Relaxed point defects in BiTa7O19 (P-6c2)

Each is one defect in a periodic cell, named by the atoms that it adds and removes. Nearby atoms may have rearranged, and its site needn't be the most stable one. Unless it was free, the lattice is the bulk crystal's, which may come from another functional.

One interstitial P atom (Bi6O114PTa42, charge -2, atomic moments summing to 0.6 μB), loosely relaxed in r2SCAN:
163
Lattice="9.3392 5.392 0 0 10.784 0 0 0 20.0554" pbc="T T T"
Bi 0.282 0.198 0.001
Bi 3.151 5.394 0.009
Ta 3.127 8.994 0.011
Ta 9.325 9.07 0.002
Bi 6.174 10.802 0.029
Ta 6.27 14.392 0.008
P 2.679 11.615 0.59
O 5.202 4.884 1.147
O 8.299 10.32 1.131
O 1.602 3.872 1.16
O 2.635 7.322 1.151
O 8.781 7.535 1.16
O 4.736 9.209 1.158
O 5.622 12.844 1.153
O 7.797 14.559 1.199
O 1.765 9.606 1.338
O 6.206 10.784 2.636
O 3.164 5.362 2.74
O 0.015 10.757 2.727
O 6.998 5.959 3.043
Ta 2.065 10.695 2.994
O 3.828 3.004 3.092
Ta 5.171 5.324 3.134
O 0.79 5.763 3.071
Ta 2.233 7.151 3.131
O 4.712 7.232 3.123
Ta 8.527 7.199 3.138
O 7.04 8.623 3.102
O 7.7 12.536 3.125
Ta 5.387 12.611 3.147
Ta 8.243 14.454 3.118
O 1.481 1.837 3.223
Ta 1.982 3.752 3.158
O 0.656 8.291 3.21
Ta 5.066 9.18 3.171
Ta 8.174 10.579 3.154
O 3.981 11.154 3.245
O 6.224 3.632 3.37
O 3.066 8.965 3.388
O 9.336 8.993 3.416
O 2.092 4.075 5.046
O 4.839 5.176 5.024
O 2.507 6.917 5.021
O 8.644 6.973 5.038
O 1.733 10.629 4.974
O 7.909 10.583 5.049
O 5.613 12.374 5.049
O 8.261 14.862 5.015
O 5.234 9.43 5.052
O 0.001 3.623 6.696
O 6.217 3.59 6.724
O 3.141 8.978 6.671
Ta 1.975 10.608 6.81
Ta 1.993 3.732 6.905
Ta 5.137 5.273 6.899
Ta 2.276 7.195 6.881
Ta 8.498 7.213 6.906
O 0.811 8.576 6.896
Ta 5.128 9.145 6.926
Ta 8.247 10.687 6.919
Ta 5.323 12.577 6.907
Ta 8.211 14.549 6.874
O 1.526 1.798 6.951
O 3.849 3.078 6.971
O 0.79 5.886 6.97
O 7.017 5.851 6.973
O 4.698 7.197 6.97
O 6.998 8.509 6.998
O 3.882 11.223 6.953
O 7.86 12.611 6.969
O 0.002 0.002 7.36
O 3.134 5.386 7.358
O 6.244 10.803 7.378
O 1.626 3.858 8.897
O 5.207 4.886 8.898
O 2.531 7.461 8.885
O 8.759 7.461 8.911
O 4.744 9.243 8.905
O 2.083 10.259 8.887
O 8.325 10.285 8.905
O 5.645 12.854 8.9
O 7.868 14.646 8.895
Ta 0.012 3.6 10.031
Ta 6.243 3.608 10.028
Bi 3.133 5.411 10.032
Ta 3.106 9.007 10.015
Bi 0.025 10.773 9.996
Bi 6.238 10.801 10.044
O 0.611 2.072 11.166
O 4.623 3.861 11.161
O 1.044 4.881 11.161
O 7.274 4.869 11.169
O 3.697 7.46 11.161
O 1.492 9.247 11.169
O 7.728 9.245 11.158
O 4.146 10.275 11.154
O 6.834 12.851 11.155
O 0.015 0.008 12.709
O 3.123 5.4 12.686
O 6.238 10.787 12.669
Ta 0.903 1.804 13.143
O 2.361 3.147 13.098
O 5.464 5.862 13.102
O 1.547 7.19 13.106
O 7.757 7.198 13.094
O 5.456 8.537 13.099
O 8.58 11.25 13.093
O 2.381 11.286 13.092
O 4.692 12.591 13.099
O 8.579 13.908 13.106
Ta 4.257 3.751 13.168
Ta 1.129 5.243 13.155
Ta 7.36 5.258 13.168
Ta 3.986 7.198 13.159
Ta 1.119 9.119 13.167
Ta 7.358 9.129 13.156
Ta 4.249 10.639 13.153
Ta 7.097 12.584 13.158
O 0.015 3.593 13.358
O 3.116 8.997 13.358
O 6.246 14.389 13.361
O 0.655 1.575 15.02
O 4.16 4.047 15.032
O 1.45 5.167 15.023
O 7.671 5.165 15.033
O 3.753 6.945 15.024
O 1.054 9.463 15.031
O 7.282 9.453 15.018
O 4.568 10.555 15.013
O 6.886 12.352 15.024
O 0.003 3.614 16.644
O 3.133 8.978 16.644
O 6.24 14.37 16.654
Ta 0.872 1.817 16.901
Ta 4.261 3.748 16.944
Ta 1.131 5.24 16.912
Ta 7.382 5.219 16.947
O 1.511 7.181 16.93
Ta 4.028 7.191 16.918
O 5.515 8.452 16.893
Ta 1.133 9.097 16.927
Ta 7.365 9.122 16.914
Ta 4.227 10.639 16.908
Ta 7.085 12.578 16.922
O 2.34 3.162 16.96
O 5.468 5.822 16.959
O 7.804 7.176 16.957
O 2.38 11.3 16.997
O 8.581 11.265 16.966
O 4.679 12.59 16.971
O 8.559 13.943 16.966
O 6.234 10.778 17.282
O 3.119 5.403 17.357
O 0.041 10.79 17.383
O 0.496 2.196 18.833
O 1.563 9.186 18.85
O 4.314 10.068 18.778
O 4.613 3.826 18.904
O 7.179 4.827 18.87
O 1.022 4.919 18.908
O 3.717 7.431 18.888
O 7.697 9.291 18.895
O 6.81 12.832 18.909

One interstitial P atom (Bi6O114PTa42, atomic moments summing to 0.6 μB), loosely relaxed in r2SCAN:
163
Lattice="9.3392 5.392 0 0 10.784 0 0 0 20.0554" pbc="T T T"
Bi 0.053 10.812 0.014
P 2.718 2.72 0.465
O 5.307 4.834 1.132
O 8.66 7.406 1.121
O 5.65 12.852 1.145
O 7.942 14.607 1.127
O 1.431 3.597 1.207
O 2.525 7.551 1.155
O 4.739 9.268 1.154
O 8.276 10.233 1.165
O 2.08 10.274 1.157
O 3.093 5.34 2.573
O 0.023 10.786 2.666
O 6.221 10.765 2.739
Ta 5.094 5.155 3.136
O 0.837 5.795 3.081
O 7.028 5.752 3.112
O 4.609 7.119 3.064
Ta 2.3 7.209 3.087
Ta 8.484 7.162 3.149
O 6.929 8.352 3.065
O 0.807 8.529 3.108
Ta 5.147 9.042 3.12
Ta 2.007 10.644 3.137
Ta 8.243 10.713 3.133
O 3.813 11.366 3.061
Ta 5.32 12.571 3.138
O 7.906 12.597 3.059
O 1.512 1.827 3.187
O 3.904 3.211 3.176
Ta 8.243 14.559 3.16
Ta 1.924 3.793 3.254
O 6.258 14.319 3.337
O 3.155 9.012 3.368
O 9.271 8.995 3.383
O 4.819 5.156 5.021
O 8.677 6.937 5.032
O 2.481 6.951 4.998
O 5.208 9.427 4.997
O 1.676 10.541 5.023
O 7.914 10.573 5.01
O 5.6 12.345 5.012
O 8.314 14.823 5.035
O 2.074 4.089 5.073
O 0.022 3.579 6.672
O 3.114 8.969 6.678
O 6.233 14.38 6.693
Ta 5.133 5.273 6.907
Ta 2.254 7.166 6.87
O 4.698 7.199 6.935
Ta 8.473 7.189 6.912
O 7.014 8.547 6.948
Ta 5.099 9.149 6.877
Ta 1.997 10.618 6.893
Ta 8.231 10.613 6.895
O 3.905 11.208 6.927
Ta 5.368 12.581 6.891
Ta 8.233 14.49 6.917
O 1.584 1.777 6.964
O 3.873 3.08 6.954
Ta 2.006 3.707 6.97
O 0.773 5.845 6.961
O 6.993 5.882 6.977
O 0.776 8.499 6.952
O 7.8 12.565 6.955
O 3.131 5.38 7.355
O 0 10.769 7.356
O 6.232 10.783 7.364
O 1.632 3.839 8.906
O 5.199 4.874 8.89
O 2.541 7.449 8.879
O 8.768 7.457 8.893
O 4.738 9.241 8.881
O 2.084 10.256 8.889
O 8.321 10.255 8.888
O 5.633 12.842 8.888
O 7.855 14.623 8.893
Ta 6.232 3.598 10.022
Ta 3.114 8.978 10.014
Ta 9.338 8.992 10.041
Bi 0.016 10.781 10.043
Bi 6.204 10.784 9.995
Bi 3.121 5.425 10.054
O 7.706 9.226 11.146
O 4.15 10.262 11.145
O 0.592 2.059 11.165
O 4.61 3.86 11.157
O 1.031 4.867 11.167
O 7.26 4.866 11.158
O 3.698 7.448 11.16
O 1.496 9.238 11.158
O 6.81 12.851 11.155
O 3.109 5.389 12.684
O 0.003 10.782 12.695
O 6.229 10.781 12.681
O 2.334 3.145 13.117
Ta 4.242 3.729 13.133
O 5.455 5.845 13.103
O 1.558 7.187 13.111
O 7.761 7.175 13.086
O 5.452 8.506 13.095
Ta 7.331 9.093 13.114
Ta 4.233 10.646 13.138
O 2.345 11.255 13.09
O 8.599 11.275 13.075
O 4.635 12.585 13.07
Ta 7.122 12.572 13.128
O 8.571 13.925 13.089
Ta 0.87 1.8 13.155
Ta 1.125 5.235 13.18
Ta 7.347 5.224 13.161
Ta 3.973 7.181 13.169
Ta 1.133 9.125 13.159
O 3.124 8.995 13.356
O 9.326 8.986 13.361
O 6.231 14.363 13.375
O 0.655 1.569 15.033
O 4.163 4.078 15.014
O 7.677 5.188 15.03
O 3.722 6.973 15.033
O 1.033 9.406 15.039
O 7.247 9.464 14.991
O 4.537 10.601 15.02
O 6.885 12.328 15.011
O 1.408 5.158 15.061
O 6.315 14.416 16.65
O 9.324 8.933 16.692
O 3.059 9.042 16.686
Ta 0.95 1.785 16.906
Ta 4.319 3.787 16.877
Ta 7.321 5.358 16.906
O 5.402 5.856 16.924
Ta 3.921 7.233 16.933
O 7.623 7.239 16.949
O 5.391 8.612 16.894
Ta 1.059 9.034 16.92
Ta 7.337 9.19 16.85
Ta 4.25 10.629 16.907
O 4.753 12.629 16.944
Ta 7.064 12.567 16.886
O 2.349 3.225 16.98
Ta 1.142 5.152 16.966
O 1.616 7.126 16.996
O 8.531 11.139 16.97
O 2.464 11.414 17.006
O 8.632 13.735 16.985
O 0.018 10.774 17.255
O 6.213 10.8 17.39
O 3.133 5.384 17.463
O 0.447 2.032 18.847
O 4.84 3.922 18.823
O 0.919 4.777 18.946
O 7.356 4.881 18.875
O 3.771 7.601 18.867
O 7.544 9.184 18.918
O 1.499 9.268 18.884
O 4.143 10.359 18.938
O 6.865 12.838 18.91
Bi 3.355 5.175 20.008
Ta 3.102 8.986 20.046
Ta 9.112 8.964 19.984
Bi 6.111 10.807 20.05
Ta 6.381 14.356 20.04

One interstitial P atom (Bi6O114PTa42, charge +2, atomic moments summing to 0.6 μB), loosely relaxed in r2SCAN:
163
Lattice="9.3392 5.392 0 0 10.784 0 0 0 20.0554" pbc="T T T"
Ta 6.235 3.603 0.007
Ta 9.305 8.997 0.007
O 2.282 10.545 1.028
P 3.388 11.772 1.027
O 2.504 7.51 1.15
O 8.743 7.452 1.123
O 4.766 9.161 1.13
O 1.624 3.842 1.162
O 5.168 4.834 1.169
O 8.295 10.268 1.162
O 5.689 12.899 1.193
O 7.815 14.633 1.153
O 0.015 0.016 2.602
O 3.801 11.469 2.617
O 3.049 5.389 2.713
O 6.223 10.769 2.757
O 1.536 1.757 3.13
O 3.947 3.174 3.126
O 7.045 5.774 3.086
O 0.71 6.078 3.073
O 4.628 7.141 3.079
Ta 2.295 7.241 3.149
Ta 8.522 7.195 3.142
O 6.978 8.366 3.066
O 0.842 8.689 3.088
Ta 5.204 9.021 3.099
Ta 8.289 10.742 3.119
O 7.717 12.662 3.102
Ta 8.173 14.637 3.145
Ta 2.025 3.667 3.152
Ta 5.055 5.206 3.157
Ta 5.512 12.626 3.195
O 0.009 3.642 3.3
O 3.175 9.081 3.286
Ta 1.878 10.541 3.253
O 6.233 3.625 3.492
O 2.052 4.065 5
O 4.754 5.197 5.028
O 2.472 7.043 5.015
O 8.723 6.964 5.01
O 5.157 9.411 4.974
O 7.932 10.56 4.983
O 5.45 12.268 5.023
O 8.373 14.857 5.019
O 1.747 10.609 5.064
O 6.226 3.597 6.61
O -0.001 3.594 6.675
O 3.097 9.012 6.704
Ta 1.985 3.772 6.901
Ta 5.113 5.263 6.909
O 0.77 5.848 6.93
O 7.005 5.85 6.943
Ta 2.223 7.212 6.924
Ta 8.472 7.196 6.91
O 6.994 8.518 6.926
Ta 5.099 9.131 6.878
Ta 8.212 10.637 6.88
Ta 5.362 12.612 6.943
O 7.765 12.581 6.924
Ta 8.215 14.53 6.912
O 1.581 1.821 6.972
O 3.881 3.149 6.954
O 4.693 7.2 6.952
O 0.738 8.49 6.994
Ta 2.03 10.69 7.018
O 3.885 11.279 7.007
O 6.22 10.778 7.327
O 0.01 0.005 7.354
O 3.107 5.412 7.356
O 1.62 3.861 8.885
O 5.192 4.852 8.881
O 2.524 7.468 8.892
O 8.752 7.457 8.887
O 4.733 9.243 8.879
O 2.096 10.297 8.937
O 8.308 10.256 8.874
O 5.636 12.847 8.894
O 7.821 14.632 8.877
Bi 3.115 5.358 10.033
Ta 3.136 8.969 10.041
Ta 9.335 8.991 10.021
Bi 6.24 10.76 10.043
Ta 6.233 14.375 10.04
Bi 9.336 5.405 10.085
O 0.58 2.052 11.162
O 4.6 3.849 11.162
O 1.039 4.85 11.169
O 7.262 4.873 11.163
O 3.721 7.444 11.158
O 1.509 9.235 11.172
O 7.721 9.243 11.162
O 4.168 10.244 11.168
O 6.815 12.845 11.167
O 3.122 5.385 12.696
O 0.009 10.772 12.681
O 6.233 10.781 12.697
O 2.346 3.117 13.108
O 5.482 5.869 13.105
O 1.53 7.179 13.093
Ta 4.011 7.186 13.129
O 7.787 7.182 13.116
O 5.472 8.517 13.106
O 2.354 11.246 13.109
O 8.573 11.241 13.11
O 4.66 12.571 13.108
O 8.57 13.91 13.108
Ta 0.874 1.79 13.156
Ta 4.232 3.713 13.155
Ta 1.125 5.24 13.157
Ta 7.352 5.24 13.152
Ta 1.128 9.103 13.156
Ta 7.363 9.126 13.163
Ta 4.233 10.627 13.151
Ta 7.1 12.578 13.16
O 0.012 3.587 13.376
O 6.228 3.595 13.366
O 3.123 8.972 13.374
O 0.64 1.539 15.041
O 4.156 4.026 15.043
O 7.691 5.134 15.035
O 1.438 5.155 15.044
O 3.74 6.924 15.01
O 7.281 9.446 15.043
O 4.569 10.527 15.029
O 6.87 12.363 15.049
O 1.048 9.413 15.054
O 0.004 3.591 16.709
O 3.139 8.945 16.715
O 6.218 14.359 16.75
Ta 0.86 1.788 16.909
Ta 4.221 3.693 16.911
Ta 1.12 5.244 16.915
Ta 7.364 5.203 16.892
O 5.489 5.843 16.928
Ta 4.016 7.139 16.853
O 5.481 8.478 16.931
Ta 1.153 9.119 16.924
Ta 7.35 9.091 16.912
Ta 4.237 10.614 16.891
Ta 7.115 12.569 16.922
O 2.339 3.088 16.975
O 1.542 7.183 16.992
O 7.809 7.158 16.962
O 2.331 11.192 16.979
O 8.594 11.271 16.994
O 4.63 12.552 16.974
O 8.562 13.942 16.99
O 3.119 5.369 17.369
O 0.012 10.763 17.448
O 6.236 10.769 17.376
O 0.565 2.055 18.92
O 4.562 3.832 18.94
O 1.05 4.821 18.917
O 7.24 4.921 18.936
O 3.8 7.367 18.9
O 7.716 9.235 18.916
O 4.199 10.165 18.867
O 6.778 12.852 18.919
O 1.539 9.194 18.968
Bi 9.241 5.453 19.921
Ta 3.189 8.805 19.944
Bi 3.102 5.253 20.041
Bi 6.186 10.783 20.002

One interstitial P atom (Bi6O114PTa42, charge +4, atomic moments summing to 0.7 μB), loosely relaxed in r2SCAN:
163
Lattice="9.3392 5.392 0 0 10.784 0 0 0 20.0554" pbc="T T T"
Ta 6.23 3.609 -0.001
Bi 3.163 5.223 0.029
P 3.787 10.833 0.949
O 2.274 10.376 1.041
O 2.465 7.542 1.087
O 8.706 7.478 1.117
O 8.422 10.369 1.116
O 5.728 12.891 1.14
O 7.819 14.685 1.138
O 1.683 3.752 1.151
O 5.195 4.838 1.158
O 4.599 9.458 1.177
O 3.834 11.363 2.549
O 0.019 0.035 2.596
O 3.067 5.399 2.687
O 6.272 10.763 2.743
O 4.63 7.19 2.999
O 1.557 1.756 3.142
O 3.947 3.137 3.091
O 7.055 5.784 3.093
O 0.74 6.112 3.094
Ta 2.331 7.267 3.141
O 6.965 8.36 3.086
O 0.859 8.708 3.091
Ta 8.343 10.781 3.133
Ta 5.511 12.626 3.137
O 7.723 12.684 3.072
Ta 2.063 3.645 3.157
Ta 5.079 5.243 3.151
Ta 8.53 7.218 3.151
Ta 5.227 9.074 3.214
Ta 8.183 14.653 3.166
O 0.022 3.659 3.259
O 3.189 9.083 3.349
Ta 1.886 10.555 3.263
O 6.228 3.632 3.454
O 2.064 4.067 4.991
O 4.762 5.238 5.003
O 2.487 7.046 5.003
O 8.735 6.975 5.007
O 5.193 9.432 5.024
O 7.953 10.577 4.976
O 5.433 12.27 4.973
O 8.386 14.87 5.017
O 1.762 10.626 5.076
O 6.246 14.389 6.565
O 0 3.586 6.674
O 3.102 9.026 6.715
O 3.926 3.217 6.931
Ta 1.986 3.803 6.896
Ta 5.102 5.226 6.902
O 0.78 5.818 6.923
O 7.011 5.839 6.948
Ta 2.211 7.222 6.91
Ta 8.471 7.18 6.91
O 7.006 8.518 6.942
Ta 8.21 10.621 6.877
Ta 5.407 12.615 6.903
O 7.73 12.574 6.915
Ta 8.226 14.53 6.919
O 1.609 1.854 6.987
O 4.714 7.186 6.958
O 0.702 8.424 6.991
Ta 5.104 9.085 6.952
Ta 2.078 10.749 7.022
O 3.901 11.336 7.025
O 6.22 10.77 7.333
O 3.108 5.432 7.359
O 0.038 10.784 7.354
O 1.624 3.878 8.889
O 5.19 4.86 8.881
O 2.527 7.474 8.887
O 8.757 7.46 8.884
O 4.747 9.23 8.902
O 2.105 10.305 8.934
O 8.307 10.27 8.878
O 5.647 12.866 8.871
O 7.817 14.642 8.872
Ta 0.003 3.614 10.02
Ta 6.211 3.6 10.027
Bi 3.107 5.364 10.031
Bi 9.314 5.424 10.038
Ta 3.116 8.962 10.038
Bi 6.259 10.788 10.012
O 1.482 9.214 11.144
O 0.563 2.062 11.156
O 4.591 3.851 11.171
O 1.041 4.851 11.179
O 7.245 4.884 11.154
O 3.716 7.454 11.174
O 7.72 9.269 11.163
O 4.144 10.269 11.164
O 6.803 12.845 11.164
O 3.121 5.387 12.743
O 6.215 10.789 12.707
O 9.329 16.162 12.679
Ta 0.869 1.789 13.128
O 2.329 3.128 13.099
Ta 7.321 5.267 13.124
O 5.46 5.9 13.148
O 1.535 7.174 13.079
Ta 3.975 7.197 13.143
O 7.757 7.197 13.081
O 5.439 8.552 13.118
Ta 1.108 9.093 13.096
Ta 7.349 9.133 13.142
Ta 4.218 10.618 13.107
O 8.56 11.235 13.116
O 2.346 11.256 13.07
O 4.638 12.559 13.137
Ta 7.099 12.582 13.132
O 8.574 13.89 13.117
Ta 4.223 3.702 13.162
Ta 1.118 5.226 13.172
O 3.098 8.987 13.316
O 6.223 3.6 13.355
O 9.334 8.974 13.401
O 0.632 1.511 15.018
O 7.685 5.16 15.012
O 1.14 9.373 15.036
O 7.246 9.462 15.045
O 6.812 12.348 15.032
O 4.154 3.994 15.057
O 1.444 5.166 15.051
O 3.705 7.115 15.073
O 4.404 10.468 15.099
O 0.062 3.611 16.683
O 6.157 3.626 16.784
Ta 0.816 1.758 16.873
Ta 4.136 3.605 16.908
Ta 7.381 5.202 16.857
Ta 1.083 5.335 16.91
O 5.595 6.009 16.902
Ta 4.102 7.116 16.891
O 1.409 7.218 16.943
Ta 1.09 9.157 16.869
Ta 7.415 9.16 16.89
Ta 4.247 10.536 16.914
O 2.286 11.072 16.941
Ta 7.015 12.601 16.874
O 8.488 13.991 16.875
O 2.386 2.908 16.981
O 7.859 7.21 16.956
O 5.415 8.641 16.973
O 8.492 11.219 16.966
O 4.722 12.484 17.003
O 3.128 5.35 17.269
O 3.091 8.898 17.359
O 9.321 16.159 17.442
O 6.218 10.77 17.499
O 0.608 2.058 18.906
O 4.568 3.822 18.918
O 1.105 4.833 18.881
O 7.225 4.955 18.931
O 7.819 9.272 18.915
O 6.967 12.882 18.933
O 3.852 7.19 18.971
O 1.155 8.996 19.035
O 3.854 10.442 19.265
Ta 2.873 8.67 19.674
Bi 6.642 10.904 19.947
Ta 0.101 3.537 20.041
Bi 9.133 5.437 20.002

One interstitial Cu atom (Bi6CuO114Ta42, charge +1), loosely relaxed in r2SCAN:
163
Lattice="9.3392 5.392 0 0 10.784 0 0 0 20.0554" pbc="T T T"
Ta 0.024 3.61 0.004
O 2.239 10.522 1.048
Cu 3.671 11.883 0.97
O 1.695 3.812 1.137
O 2.501 7.489 1.143
O 8.778 7.472 1.125
O 4.753 9.214 1.117
O 8.357 10.265 1.116
O 5.377 12.818 1.059
O 7.767 14.561 1.141
O 5.166 4.868 1.153
O 6.238 10.79 2.604
O 9.336 16.173 2.598
O 3.102 5.39 2.729
O 0.635 6.025 3.042
O 4.839 7.234 3.044
O 1.503 1.731 3.11
O 3.831 2.929 3.093
Ta 2.079 3.631 3.133
Ta 5.143 5.367 3.119
O 7.077 5.821 3.079
Ta 2.146 7.169 3.116
Ta 8.55 7.232 3.134
O 0.776 8.644 3.054
O 7.07 8.592 3.083
Ta 5.107 9.186 3.134
Ta 8.195 10.617 3.129
O 3.932 11.122 3.147
O 7.668 12.611 3.082
Ta 8.139 14.596 3.128
Ta 1.945 10.526 3.186
Ta 5.444 12.557 3.194
O 0.071 3.64 3.316
O 6.153 3.624 3.322
O 3.116 8.924 3.294
O 2.09 4.052 4.993
O 4.807 5.185 4.99
O 2.446 6.985 4.988
O 8.708 6.97 5.008
O 5.201 9.421 5.017
O 1.684 10.546 5.032
O 7.918 10.568 5.008
O 5.589 12.334 5.043
O 8.291 14.819 5.006
O 3.117 9.006 6.682
O 9.332 8.983 6.67
O 6.238 14.37 6.667
O 1.581 1.816 6.939
O 3.892 3.159 6.943
Ta 1.977 3.771 6.876
Ta 5.111 5.233 6.879
O 0.794 5.829 6.934
O 6.998 5.848 6.936
Ta 2.258 7.206 6.882
O 4.673 7.183 6.938
Ta 8.467 7.185 6.899
Ta 5.115 9.113 6.906
Ta 8.229 10.649 6.901
Ta 2.02 10.677 6.939
Ta 5.354 12.6 6.942
Ta 8.231 14.518 6.905
O 0.761 8.488 6.951
O 6.988 8.495 6.964
O 3.879 11.285 6.971
O 7.813 12.577 6.967
O 3.116 5.401 7.344
O 0.009 10.781 7.345
O 6.227 10.779 7.346
O 1.63 3.853 8.881
O 5.199 4.867 8.879
O 2.53 7.462 8.881
O 8.768 7.451 8.884
O 4.736 9.243 8.888
O 2.086 10.271 8.894
O 8.319 10.256 8.884
O 5.641 12.85 8.9
O 7.842 14.64 8.881
Ta 0.016 3.594 10.017
Ta 6.236 3.608 10.035
Bi 3.124 5.382 10.008
Ta 3.12 8.975 10.03
Bi 6.238 10.774 10.049
Bi 0.005 0.006 10.054
O 0.592 2.058 11.163
O 4.609 3.858 11.162
O 1.044 4.86 11.163
O 7.267 4.875 11.165
O 3.71 7.454 11.161
O 1.506 9.247 11.168
O 7.729 9.242 11.16
O 4.16 10.255 11.163
O 6.82 12.854 11.166
O 3.122 5.393 12.698
O 0.01 10.783 12.695
O 6.239 10.785 12.689
O 2.351 3.128 13.107
O 5.476 5.864 13.106
O 1.547 7.193 13.099
Ta 4.001 7.188 13.146
O 7.782 7.185 13.111
O 5.471 8.518 13.101
Ta 7.359 9.116 13.147
Ta 4.24 10.639 13.149
O 2.355 11.251 13.108
O 8.589 11.267 13.096
O 4.659 12.58 13.104
O 8.573 13.927 13.11
Ta 0.88 1.801 13.154
Ta 4.24 3.73 13.154
Ta 1.128 5.249 13.151
Ta 7.358 5.237 13.168
Ta 1.136 9.124 13.164
Ta 7.11 12.584 13.153
O 0.013 3.598 13.369
O 3.128 8.986 13.374
O 6.232 14.378 13.369
O 0.643 1.555 15.037
O 4.159 4.051 15.037
O 1.438 5.17 15.039
O 7.671 5.152 15.046
O 3.756 6.955 15.029
O 7.293 9.453 15.031
O 4.58 10.543 15.028
O 6.879 12.36 15.043
O 1.046 9.431 15.051
O 0.026 3.6 16.715
O 6.215 3.593 16.725
O 3.132 8.972 16.706
Ta 0.866 1.789 16.91
Ta 4.217 3.705 16.908
Ta 7.359 5.224 16.926
Ta 1.123 5.27 16.91
Ta 4.019 7.177 16.892
O 5.481 8.523 16.944
Ta 1.145 9.138 16.931
Ta 7.371 9.111 16.897
Ta 4.246 10.62 16.898
Ta 7.105 12.59 16.916
O 2.357 3.089 16.963
O 5.498 5.889 16.96
O 1.53 7.204 16.995
O 7.816 7.181 16.963
O 2.341 11.213 16.966
O 8.589 11.274 16.983
O 4.659 12.561 16.972
O 8.558 13.947 16.987
O 3.122 5.395 17.355
O 0.006 10.78 17.428
O 6.252 10.778 17.387
O 0.631 2.033 18.934
O 4.558 3.868 18.911
O 1.07 4.845 18.907
O 7.21 4.878 18.924
O 3.743 7.457 18.904
O 1.523 9.247 18.946
O 7.756 9.221 18.901
O 4.194 10.231 18.883
O 6.804 12.846 18.929
Bi 0.065 0.068 20.024
Ta 6.218 3.604 20.042
Bi 3.128 5.337 20.03
Ta 3.16 8.929 20.027
Bi 6.269 10.743 19.96
